Relaxed surfaces of TiNb3N4 (Pm-3m)

Miller indices refer to the conventional cell with roughly a = 4.4 Å. A slab's termination, or an adsorbate's site, needn't be the most stable one. Unless it was free, the lattice is the bulk crystal's, which may come from another functional.

A (100) slab (12 N, 9 Nb and 3 Ti atoms), relaxed in r2SCAN with the first 8 atoms held:
24
Lattice="4.3734 0 0 0 4.3734 0 0 0 25.7136" pbc="T T F"
Ti 0 0 11.763
N 2.187 0 11.763
N 0 2.187 11.763
Nb 2.187 2.187 11.763
N 0 0 13.95
Nb 2.187 0 13.95
Nb 0 2.187 13.95
N 2.187 2.187 13.95
N 2.187 0 7.255
N 0 2.187 7.255
Ti 0 0 7.535
Nb 2.187 2.187 7.503
Nb 2.187 0 9.509
Nb 0 2.187 9.509
N 0 0 9.592
N 2.187 2.187 9.583
N 2.187 0 16.126
N 0 2.187 16.126
Ti 0 0 16.156
Nb 2.187 2.187 16.234
Nb 2.187 0 18.185
Nb 0 2.187 18.185
N 0 0 18.436
N 2.187 2.187 18.543

A (310) slab (32 N, 24 Nb and 8 Ti atoms), relaxed in r2SCAN with the first 24 atoms held:
64
Lattice="4.3734 0 0 0 13.83 0 0 0 25.1525" pbc="T T F"
Nb 0 4.149 10.847
N 2.187 4.149 10.847
Ti 0 11.064 10.847
N 2.187 11.064 10.847
N 0 2.074 11.539
Nb 2.187 2.074 11.539
N 0 8.989 11.539
Nb 2.187 8.989 11.539
Nb 0 0 12.23
N 2.187 0 12.23
Ti 0 6.915 12.23
N 2.187 6.915 12.23
N 0 4.84 12.922
Nb 2.187 4.84 12.922
N 0 11.755 12.922
Nb 2.187 11.755 12.922
Ti 0 2.766 13.613
N 2.187 2.766 13.613
Nb 0 9.681 13.613
N 2.187 9.681 13.613
N 0 0.691 14.305
Nb 2.187 0.691 14.305
N 0 7.606 14.305
Nb 2.187 7.606 14.305
N 0 0.634 7.483
N 0 7.426 7.455
Nb 2.187 7.399 7.642
Nb 2.187 0.552 7.655
N 2.187 12.325 7.755
N 2.187 5.403 7.887
Ti 0 5.502 8.291
Nb 0 12.499 8.272
N 0 3.477 8.662
N 0 10.383 8.725
Nb 2.187 10.583 8.843
Nb 2.187 3.61 8.871
Ti 0 1.62 9.371
Nb 0 8.378 9.366
N 2.187 8.43 9.419
N 2.187 1.443 9.457
Nb 2.187 6.295 10.077
Nb 2.187 13.132 10.072
N 0 6.261 10.206
N 0 13.186 10.197
N 2.187 5.45 14.958
Nb 0 5.515 15.039
N 2.187 12.364 14.963
Ti 0 12.401 15.067
N 0 3.397 15.693
N 0 10.268 15.709
Nb 2.187 3.262 15.806
Nb 2.187 10.159 15.857
Nb 0 1.243 16.249
Ti 0 8.112 16.238
N 2.187 8.278 16.516
N 2.187 1.367 16.562
Nb 2.187 6.225 16.861
Nb 2.187 13.117 16.868
N 0 6.306 17.218
N 0 13.241 17.239
Ti 0 4.357 17.478
Nb 0 11.236 17.515
N 2.187 4.277 17.665
N 2.187 11.171 17.755

A (110) slab (16 N, 12 Nb and 4 Ti atoms), relaxed in r2SCAN with the first 12 atoms held:
32
Lattice="4.3734 0 0 0 6.185 0 0 0 27.1499" pbc="T T F"
Ti 0 0 12.029
N 2.187 0 12.029
Nb 0 3.092 12.029
N 2.187 3.092 12.029
N 0 1.546 13.575
Nb 2.187 1.546 13.575
N 0 4.639 13.575
Nb 2.187 4.639 13.575
Nb 0 0 15.121
N 2.187 0 15.121
Ti 0 3.092 15.121
N 2.187 3.092 15.121
N 0 4.543 7.477
Nb 2.187 4.558 7.697
N 2.187 0.097 8.74
N 2.187 3.002 8.923
Nb 0 6.06 9.002
Ti 0 3.132 9.099
Nb 2.187 1.444 10.294
Nb 2.187 4.68 10.408
N 0 1.521 10.523
N 0 4.645 10.544
N 0 1.552 16.605
N 0 4.614 16.627
Nb 2.187 1.587 16.742
Nb 2.187 4.537 16.856
Ti 0 0.039 18.051
Nb 0 2.968 18.148
N 2.187 6.095 18.227
N 2.187 3.189 18.409
Nb 2.187 1.466 19.453
N 0 1.45 19.673
